Relaxed structures: Hg0.625Cd0.375Te/MgSe0.25Te0.75 on CdTe(001)

Each layer is strained to the substrate's lattice, and an alloy is one quasirandom cell.

A superlattice of the two layers (Cd7Hg17Mg24Se6Te42), relaxed in r2SCAN:
96
Lattice="9.232 0 0 0 9.232 0 0 0 37.6759" pbc="T T T"
Hg 0.036 4.588 0.7
Cd 4.585 4.624 0.747
Hg 0.002 0.026 0.751
Hg 4.62 9.231 0.799
Te 6.938 4.606 2.338
Te 2.295 0.008 2.413
Te 6.942 0.009 2.406
Te 2.297 4.604 2.401
Hg 6.927 2.33 4.033
Hg 2.284 6.922 4.035
Hg 6.949 6.902 4.008
Hg 2.304 2.306 4.06
Te 4.623 2.311 5.69
Te 9.225 2.314 5.695
Te 4.623 6.919 5.656
Te 9.226 6.915 5.698
Hg 0.002 0 7.333
Cd 4.62 4.627 7.318
Cd 9.229 4.614 7.342
Cd 4.622 9.219 7.309
Te 2.319 -0.001 8.968
Te 6.914 0 8.973
Te 2.314 4.615 8.96
Te 6.919 4.615 8.969
Hg 2.309 2.31 10.622
Cd 6.924 2.307 10.609
Hg 2.31 6.92 10.619
Cd 6.924 6.923 10.606
Te 4.627 2.32 12.261
Te 9.225 2.315 12.262
Te 4.627 6.911 12.254
Te 9.225 6.916 12.251
Cd 4.632 4.617 13.917
Hg 9.203 4.62 13.925
Hg -0.001 9.227 13.895
Hg 4.618 9.231 13.886
Te 2.311 4.626 15.529
Te 2.313 9.222 15.522
Te 6.92 9.222 15.539
Te 6.911 4.628 15.602
Hg 2.312 2.309 17.145
Hg 6.917 2.277 17.203
Hg 2.332 6.923 17.182
Hg 6.896 6.961 17.245
Te 0.024 2.276 18.824
Te 4.589 2.277 18.844
Te 0.024 6.957 18.831
Te 4.587 6.958 18.903
Mg 0.01 4.617 20.32
Mg 0.13 -0.001 20.436
Mg 4.602 4.592 20.382
Mg 4.479 0.031 20.498
Se 2.276 0.02 21.926
Te 6.948 0.019 21.872
Te 2.278 4.6 21.926
Te 6.949 4.595 21.898
Mg 2.288 7.041 23.33
Mg 2.183 2.196 23.393
Mg 6.937 6.936 23.415
Mg 7.052 2.293 23.475
Te 4.597 2.29 24.837
Se 0.021 2.287 24.876
Te 4.591 6.939 24.923
Te 0.02 6.939 24.957
Mg 0.01 4.466 26.337
Mg 9.228 0.145 26.367
Mg 4.61 4.575 26.429
Mg 4.619 0.039 26.458
Te 2.284 0.074 27.965
Te 6.948 0.071 27.976
Te 2.285 4.545 27.958
Te 6.949 4.541 27.972
Mg 2.297 6.924 29.404
Mg 6.935 6.932 29.439
Mg 2.309 2.312 29.627
Mg 6.923 2.292 29.665
Se 0.022 2.285 30.928
Se 4.593 2.287 30.931
Te 0.019 6.945 30.981
Te 4.597 6.948 30.983
Mg 0.016 4.479 32.313
Mg 4.601 4.469 32.339
Mg 0.113 0.138 32.398
Mg 4.499 0.157 32.428
Se 2.29 0.087 33.841
Te 6.938 0.084 33.835
Te 2.295 4.544 33.892
Te 6.938 4.534 33.862
Mg 2.309 7.063 35.165
Mg 6.915 6.937 35.276
Mg 2.173 2.182 35.411
Mg 7.074 2.292 35.523
Te 4.595 2.295 36.832
Te 0.028 6.948 36.775
Te 4.581 6.942 36.793
Se 0.038 2.282 36.868
